Relaxed structures from a DFT study of PH3 adsorbed on TiN(111), with a full layer of O in the places of the next N

They can include metastable forms and reference structures, such as a clean host or a free molecule. Learned potentials proposed many of the starting structures, and made any amorphous part.

A slab (H3N36O24PTi48), relaxed in r2SCAN+rVV10 with the first 48 atoms held:
112
Lattice="10.3475 0 0 -5.1737 8.9612 0 0 0 26" pbc="T T F"
O 1.725 0 5
O 6.898 0 5
O -0.862 1.494 5
O 4.311 1.494 5
O 1.725 2.987 5
O 6.898 2.987 5
O -0.862 4.481 5
O 4.311 4.481 5
O -3.449 5.974 5
O 1.725 5.974 5
O -0.862 7.468 5
O 4.311 7.468 5
Ti 3.449 0 5.95
Ti 8.623 0 5.95
Ti 0.862 1.494 5.95
Ti 6.036 1.494 5.95
Ti -1.725 2.987 5.95
Ti 3.449 2.987 5.95
Ti 0.862 4.481 5.95
Ti 6.036 4.481 5.95
Ti -1.725 5.974 5.95
Ti 3.449 5.974 5.95
Ti -4.311 7.468 5.95
Ti 0.862 7.468 5.95
N 0 0 7.17
N 5.174 0 7.17
N 2.587 1.494 7.17
N 7.761 1.494 7.17
N 0 2.987 7.17
N 5.174 2.987 7.17
N -2.587 4.481 7.17
N 2.587 4.481 7.17
N 0 5.974 7.17
N 5.174 5.974 7.17
N -2.587 7.468 7.17
N 2.587 7.468 7.17
Ti 1.725 0 8.389
Ti 6.898 0 8.389
Ti -0.862 1.494 8.389
Ti 4.311 1.494 8.389
Ti 1.725 2.987 8.389
Ti 6.898 2.987 8.389
Ti -0.862 4.481 8.389
Ti 4.311 4.481 8.389
Ti -3.449 5.974 8.389
Ti 1.725 5.974 8.389
Ti -0.862 7.468 8.389
Ti 4.311 7.468 8.389
N 3.45 0.002 9.609
N 8.624 0.002 9.609
N 0.863 1.495 9.609
N 6.037 1.495 9.61
N -1.724 2.989 9.609
N 3.45 2.989 9.61
N 0.863 4.482 9.609
N 6.037 4.482 9.609
N -1.724 5.976 9.609
N 3.45 5.975 9.609
N -4.311 7.469 9.609
N 0.863 7.469 9.609
Ti 0.001 0.002 10.819
Ti 5.175 0.003 10.819
Ti 2.588 1.497 10.82
Ti 7.763 1.496 10.819
Ti 0.001 2.99 10.819
Ti 5.175 2.99 10.82
Ti -2.585 4.483 10.819
Ti 2.588 4.483 10.819
Ti 0.002 5.977 10.819
Ti 5.176 5.977 10.819
Ti -2.586 7.471 10.819
Ti 2.588 7.471 10.819
N 1.726 0.002 12.058
N 6.9 0.002 12.059
N -0.862 1.496 12.058
N 4.312 1.496 12.06
N 1.727 2.989 12.058
N 6.9 2.989 12.058
N -0.862 4.483 12.058
N 4.313 4.482 12.059
N -3.448 5.976 12.059
N 1.725 5.978 12.057
N -0.861 7.47 12.059
N 4.313 7.471 12.058
Ti 3.456 0.012 13.304
Ti 8.63 0.012 13.302
Ti 0.868 1.506 13.298
Ti 6.044 1.504 13.303
Ti -1.717 2.999 13.302
Ti 3.457 2.998 13.31
Ti 0.866 4.492 13.296
Ti 6.043 4.494 13.307
Ti -1.717 5.986 13.301
Ti 3.457 5.987 13.296
Ti -4.304 7.481 13.303
Ti 0.87 7.478 13.304
O 0.001 0.001 14.229
O 5.175 0 14.227
O 2.586 1.493 14.227
O 7.762 1.495 14.228
O 0.001 2.989 14.229
O 5.178 2.989 14.224
O -2.586 4.482 14.228
O 2.585 4.485 14.224
O 0.001 5.976 14.229
O 5.174 5.976 14.228
O -2.586 7.469 14.228
O 2.587 7.469 14.229
H 1.507 3.269 16.738
P 2.804 3.611 17.202
H 2.53 5.003 17.176
H 2.436 3.481 18.568

A slab (H3N36O24PTi48), relaxed in r2SCAN+rVV10 with the first 48 atoms held:
112
Lattice="10.3475 0 0 -5.1737 8.9612 0 0 0 26" pbc="T T F"
O 1.725 0 5
O 6.898 0 5
O -0.862 1.494 5
O 4.311 1.494 5
O 1.725 2.987 5
O 6.898 2.987 5
O -0.862 4.481 5
O 4.311 4.481 5
O -3.449 5.974 5
O 1.725 5.974 5
O -0.862 7.468 5
O 4.311 7.468 5
Ti 3.449 0 5.95
Ti 8.623 0 5.95
Ti 0.862 1.494 5.95
Ti 6.036 1.494 5.95
Ti -1.725 2.987 5.95
Ti 3.449 2.987 5.95
Ti 0.862 4.481 5.95
Ti 6.036 4.481 5.95
Ti -1.725 5.974 5.95
Ti 3.449 5.974 5.95
Ti -4.311 7.468 5.95
Ti 0.862 7.468 5.95
N 0 0 7.17
N 5.174 0 7.17
N 2.587 1.494 7.17
N 7.761 1.494 7.17
N 0 2.987 7.17
N 5.174 2.987 7.17
N -2.587 4.481 7.17
N 2.587 4.481 7.17
N 0 5.974 7.17
N 5.174 5.974 7.17
N -2.587 7.468 7.17
N 2.587 7.468 7.17
Ti 1.725 0 8.389
Ti 6.898 0 8.389
Ti -0.862 1.494 8.389
Ti 4.311 1.494 8.389
Ti 1.725 2.987 8.389
Ti 6.898 2.987 8.389
Ti -0.862 4.481 8.389
Ti 4.311 4.481 8.389
Ti -3.449 5.974 8.389
Ti 1.725 5.974 8.389
Ti -0.862 7.468 8.389
Ti 4.311 7.468 8.389
N 3.446 0 9.616
N 8.626 0.001 9.615
N 0.864 1.491 9.616
N 6.037 1.496 9.608
N -1.722 2.985 9.595
N 3.452 2.993 9.594
N 0.864 4.483 9.608
N 6.036 4.487 9.616
N -1.726 5.978 9.615
N 3.454 5.978 9.616
N -4.31 7.47 9.607
N 0.859 7.468 9.595
Ti 2.602 1.52 10.805
Ti 7.772 1.51 10.824
Ti -0.017 2.989 10.818
Ti 5.157 2.994 10.819
Ti -2.573 4.462 10.805
Ti 2.601 4.47 10.819
Ti 0.009 5.992 10.824
Ti -2.619 7.471 10.845
Ti 2.563 7.471 10.806
Ti -5.154 8.935 10.845
Ti 0.01 8.947 10.818
Ti 5.194 6.009 10.852
N -0.867 1.507 12.046
N 4.309 1.508 12.048
N 1.738 2.993 12.048
N 6.91 2.985 12.049
N 4.306 4.471 12.048
N 1.717 5.984 12.05
N -0.848 7.47 12.046
N -0.863 4.471 12.051
N -3.459 5.996 12.086
N 4.335 7.47 12.086
N -3.459 8.944 12.086
N 1.716 8.955 12.051
Ti 3.465 0.03 13.225
Ti 8.601 0.007 13.225
Ti 0.88 1.522 13.224
Ti 6.053 4.466 13.223
Ti -1.708 5.958 13.224
Ti 3.427 5.981 13.223
Ti 6.046 1.501 13.281
Ti 0.864 4.494 13.281
Ti -1.716 2.999 13.36
Ti 3.456 2.999 13.368
Ti 0.868 7.481 13.36
Ti -4.308 7.472 13.823
O 2.59 1.5 14.227
O 7.76 1.508 14.228
O -0.007 2.995 14.228
O 5.163 2.978 14.231
O -2.587 4.479 14.229
O 2.584 4.467 14.231
O 0.014 5.981 14.228
O 2.585 7.467 14.23
O 0.01 8.96 14.228
O -0.036 0.069 14.262
O 5.137 5.91 14.263
O -2.509 7.471 14.261
P 6.019 7.452 16.483
H 6.634 6.368 17.142
H 4.763 7.431 17.123
H -3.731 8.523 17.179

A slab (H3N36O24PTi48), relaxed in r2SCAN+rVV10 with the first 48 atoms held:
112
Lattice="10.3475 0 0 -5.1737 8.9612 0 0 0 26" pbc="T T F"
O 1.725 0 5
O 6.898 0 5
O -0.862 1.494 5
O 4.311 1.494 5
O 1.725 2.987 5
O 6.898 2.987 5
O -0.862 4.481 5
O 4.311 4.481 5
O -3.449 5.974 5
O 1.725 5.974 5
O -0.862 7.468 5
O 4.311 7.468 5
Ti 3.449 0 5.95
Ti 8.623 0 5.95
Ti 0.862 1.494 5.95
Ti 6.036 1.494 5.95
Ti -1.725 2.987 5.95
Ti 3.449 2.987 5.95
Ti 0.862 4.481 5.95
Ti 6.036 4.481 5.95
Ti -1.725 5.974 5.95
Ti 3.449 5.974 5.95
Ti -4.311 7.468 5.95
Ti 0.862 7.468 5.95
N 0 0 7.17
N 5.174 0 7.17
N 2.587 1.494 7.17
N 7.761 1.494 7.17
N 0 2.987 7.17
N 5.174 2.987 7.17
N -2.587 4.481 7.17
N 2.587 4.481 7.17
N 0 5.974 7.17
N 5.174 5.974 7.17
N -2.587 7.468 7.17
N 2.587 7.468 7.17
Ti 1.725 0 8.389
Ti 6.898 0 8.389
Ti -0.862 1.494 8.389
Ti 4.311 1.494 8.389
Ti 1.725 2.987 8.389
Ti 6.898 2.987 8.389
Ti -0.862 4.481 8.389
Ti 4.311 4.481 8.389
Ti -3.449 5.974 8.389
Ti 1.725 5.974 8.389
Ti -0.862 7.468 8.389
Ti 4.311 7.468 8.389
N 3.45 0.002 9.609
N 8.624 0.002 9.609
N 0.863 1.495 9.609
N 6.037 1.495 9.609
N -1.724 2.989 9.609
N 3.45 2.989 9.609
N 0.863 4.482 9.609
N 6.037 4.482 9.61
N -1.724 5.976 9.61
N 3.45 5.976 9.609
N -4.311 7.469 9.609
N 0.863 7.469 9.609
Ti 0.002 0.002 10.819
Ti 5.176 0.003 10.82
Ti 2.589 1.497 10.819
Ti 7.762 1.496 10.819
Ti 0.001 2.99 10.819
Ti 5.175 2.99 10.819
Ti -2.585 4.483 10.819
Ti 2.588 4.482 10.82
Ti 0.002 5.977 10.819
Ti 5.175 5.977 10.82
Ti -2.586 7.471 10.82
Ti 2.588 7.47 10.818
N 1.726 0.001 12.059
N 6.899 0.002 12.058
N -0.862 1.497 12.056
N 4.312 1.496 12.059
N 1.726 2.99 12.058
N 6.9 2.99 12.059
N -0.861 4.483 12.059
N 4.313 4.482 12.058
N -3.448 5.977 12.06
N 1.726 5.977 12.058
N -0.861 7.47 12.058
N 4.314 7.47 12.059
Ti 3.457 0.014 13.304
Ti 8.627 0.012 13.294
Ti 0.87 1.507 13.294
Ti 6.043 1.506 13.302
Ti -1.716 2.997 13.304
Ti 3.456 2.999 13.303
Ti 0.869 4.492 13.302
Ti 6.043 4.492 13.304
Ti -1.717 5.985 13.303
Ti 3.454 5.986 13.301
Ti -4.303 7.478 13.313
Ti 0.869 7.48 13.302
O -0.002 0.005 14.222
O 5.175 0.002 14.228
O 2.587 1.495 14.229
O 7.762 1.495 14.228
O 0.001 2.988 14.229
O 5.174 2.988 14.229
O -2.586 4.481 14.227
O 2.588 4.482 14.229
O 0.001 5.976 14.228
O 5.172 5.974 14.226
O -2.583 7.47 14.224
O 2.589 7.47 14.229
H 4.14 8.399 16.94
H 0.604 0.685 17.049
P 5.528 8.257 17.199
H 5.358 8.355 18.605

A slab (H3N36O24PTi48), relaxed in rev-vdW-DF2 with the first 48 atoms held:
112
Lattice="10.362 0 0 -5.181 8.9737 0 0 0 26.0364" pbc="T T F"
O 1.727 0 5.007
O 6.908 0 5.007
O -0.863 1.496 5.007
O 4.317 1.496 5.007
O 1.727 2.991 5.007
O 6.908 2.991 5.007
O -0.863 4.487 5.007
O 4.317 4.487 5.007
O -3.454 5.982 5.007
O 1.727 5.982 5.007
O -0.863 7.479 5.007
O 4.317 7.479 5.007
Ti 3.454 0 5.958
Ti 8.635 0 5.958
Ti 0.863 1.496 5.958
Ti 6.045 1.496 5.958
Ti -1.727 2.991 5.958
Ti 3.454 2.991 5.958
Ti 0.863 4.487 5.958
Ti 6.045 4.487 5.958
Ti -1.727 5.982 5.958
Ti 3.454 5.982 5.958
Ti -4.317 7.479 5.958
Ti 0.863 7.479 5.958
N 0 0 7.18
N 5.181 0 7.18
N 2.591 1.496 7.18
N 7.772 1.496 7.18
N 0 2.991 7.18
N 5.181 2.991 7.18
N -2.591 4.487 7.18
N 2.591 4.487 7.18
N 0 5.982 7.18
N 5.181 5.982 7.18
N -2.591 7.479 7.18
N 2.591 7.479 7.18
Ti 1.727 0 8.401
Ti 6.908 0 8.401
Ti -0.863 1.496 8.401
Ti 4.317 1.496 8.401
Ti 1.727 2.991 8.401
Ti 6.908 2.991 8.401
Ti -0.863 4.487 8.401
Ti 4.317 4.487 8.401
Ti -3.454 5.982 8.401
Ti 1.727 5.982 8.401
Ti -0.863 7.479 8.401
Ti 4.317 7.479 8.401
N 3.455 0.002 9.622
N 8.636 0.002 9.622
N 0.864 1.497 9.622
N 6.045 1.497 9.622
N -1.726 2.993 9.622
N 3.455 2.993 9.622
N 0.864 4.488 9.622
N 6.045 4.489 9.622
N -1.726 5.984 9.622
N 3.455 5.984 9.622
N -4.316 7.48 9.622
N 0.864 7.48 9.622
Ti 0.001 0.002 10.835
Ti 5.183 0.003 10.834
Ti 2.592 1.499 10.835
Ti 7.774 1.498 10.834
Ti 0.001 2.994 10.834
Ti 5.182 2.995 10.835
Ti -2.588 4.49 10.835
Ti 2.592 4.489 10.834
Ti 0.002 5.986 10.834
Ti 5.183 5.986 10.834
Ti -2.589 7.481 10.834
Ti 2.592 7.481 10.834
N 1.729 0.002 12.073
N 6.909 0.002 12.073
N -0.863 1.498 12.073
N 4.319 1.498 12.074
N 1.73 2.993 12.072
N 6.909 2.994 12.073
N -0.863 4.489 12.072
N 4.319 4.488 12.073
N -3.453 5.985 12.073
N 1.728 5.986 12.071
N -0.862 7.481 12.073
N 4.319 7.481 12.072
Ti 3.46 0.01 13.32
Ti 8.641 0.01 13.319
Ti 0.868 1.506 13.315
Ti 6.051 1.506 13.32
Ti -1.72 3.002 13.319
Ti 3.461 3.001 13.324
Ti 0.867 4.498 13.312
Ti 6.051 4.499 13.322
Ti -1.72 5.993 13.318
Ti 3.461 5.994 13.313
Ti -4.311 7.49 13.319
Ti 0.87 7.487 13.32
O 0.001 0.002 14.255
O 5.182 0.001 14.254
O 2.589 1.496 14.253
O 7.773 1.497 14.255
O 0.002 2.993 14.255
O 5.184 2.993 14.251
O -2.59 4.488 14.255
O 2.589 4.491 14.25
O 0.002 5.984 14.255
O 5.181 5.984 14.255
O -2.59 7.48 14.255
O 2.591 7.479 14.255
H 1.435 3.343 16.866
P 2.775 3.629 17.275
H 2.556 5.042 17.259
H 2.455 3.517 18.665

A slab (H3N36O24PTi48), relaxed in vdW-DF2 with the first 48 atoms held:
112
Lattice="10.6041 0 0 -5.3021 9.1834 0 0 0 26.6448" pbc="T T F"
O 1.768 0 5.124
O 7.069 0 5.124
O -0.883 1.531 5.124
O 4.418 1.531 5.124
O 1.768 3.061 5.124
O 7.069 3.061 5.124
O -0.883 4.592 5.124
O 4.418 4.592 5.124
O -3.535 6.122 5.124
O 1.768 6.122 5.124
O -0.883 7.653 5.124
O 4.418 7.653 5.124
Ti 3.534 0 6.098
Ti 8.837 0 6.098
Ti 0.883 1.531 6.098
Ti 6.186 1.531 6.098
Ti -1.768 3.061 6.098
Ti 3.534 3.061 6.098
Ti 0.883 4.592 6.098
Ti 6.186 4.592 6.098
Ti -1.768 6.122 6.098
Ti 3.534 6.122 6.098
Ti -4.418 7.653 6.098
Ti 0.883 7.653 6.098
N 0 0 7.348
N 5.302 0 7.348
N 2.651 1.531 7.348
N 7.953 1.531 7.348
N 0 3.061 7.348
N 5.302 3.061 7.348
N -2.651 4.592 7.348
N 2.651 4.592 7.348
N 0 6.122 7.348
N 5.302 6.122 7.348
N -2.651 7.653 7.348
N 2.651 7.653 7.348
Ti 1.768 0 8.597
Ti 7.069 0 8.597
Ti -0.883 1.531 8.597
Ti 4.418 1.531 8.597
Ti 1.768 3.061 8.597
Ti 7.069 3.061 8.597
Ti -0.883 4.592 8.597
Ti 4.418 4.592 8.597
Ti -3.535 6.122 8.597
Ti 1.768 6.122 8.597
Ti -0.883 7.653 8.597
Ti 4.418 7.653 8.597
N 3.535 0.001 9.847
N 8.837 0.001 9.846
N 0.884 1.531 9.847
N 6.186 1.532 9.847
N -1.767 3.062 9.846
N 3.535 3.062 9.847
N 0.884 4.593 9.846
N 6.186 4.593 9.847
N -1.767 6.123 9.847
N 3.535 6.123 9.847
N -4.418 7.654 9.846
N 0.884 7.654 9.846
Ti 0 -0.001 11.085
Ti 5.302 0.001 11.086
Ti 2.651 1.532 11.086
Ti 7.955 1.531 11.085
Ti -0.001 3.062 11.085
Ti 5.301 3.063 11.086
Ti -2.65 4.592 11.086
Ti 2.651 4.592 11.084
Ti 0.001 6.124 11.085
Ti 5.303 6.124 11.085
Ti -2.652 7.654 11.085
Ti 2.65 7.654 11.085
N 1.77 3.063 12.349
N -0.883 4.594 12.35
N 1.768 6.127 12.348
N 4.42 7.656 12.35
N 1.769 0.001 12.35
N 7.07 0.002 12.351
N -0.883 1.533 12.35
N 4.419 1.533 12.351
N 7.071 3.063 12.35
N 4.42 4.593 12.35
N -3.534 6.125 12.351
N -0.882 7.655 12.35
Ti 3.544 0.018 13.639
Ti 8.847 0.016 13.637
Ti 0.892 1.547 13.633
Ti 6.196 1.547 13.637
Ti -1.756 3.078 13.642
Ti 3.546 3.077 13.643
Ti 0.891 4.608 13.627
Ti 6.196 4.611 13.641
Ti -1.756 6.14 13.635
Ti 3.545 6.139 13.63
Ti -4.408 7.671 13.639
Ti 0.894 7.668 13.642
O 0.001 0.002 14.562
O 5.304 0.002 14.561
O 2.65 1.533 14.56
O 7.955 1.533 14.562
O 0.002 3.064 14.562
O 5.306 3.064 14.558
O -2.65 4.594 14.562
O 2.65 4.596 14.556
O 0.002 6.125 14.561
O 5.303 6.125 14.562
O -2.65 7.655 14.562
O 2.652 7.655 14.562
H 1.417 3.493 17.19
P 2.743 3.744 17.645
H 2.587 5.158 17.594
H 2.383 3.661 19.02
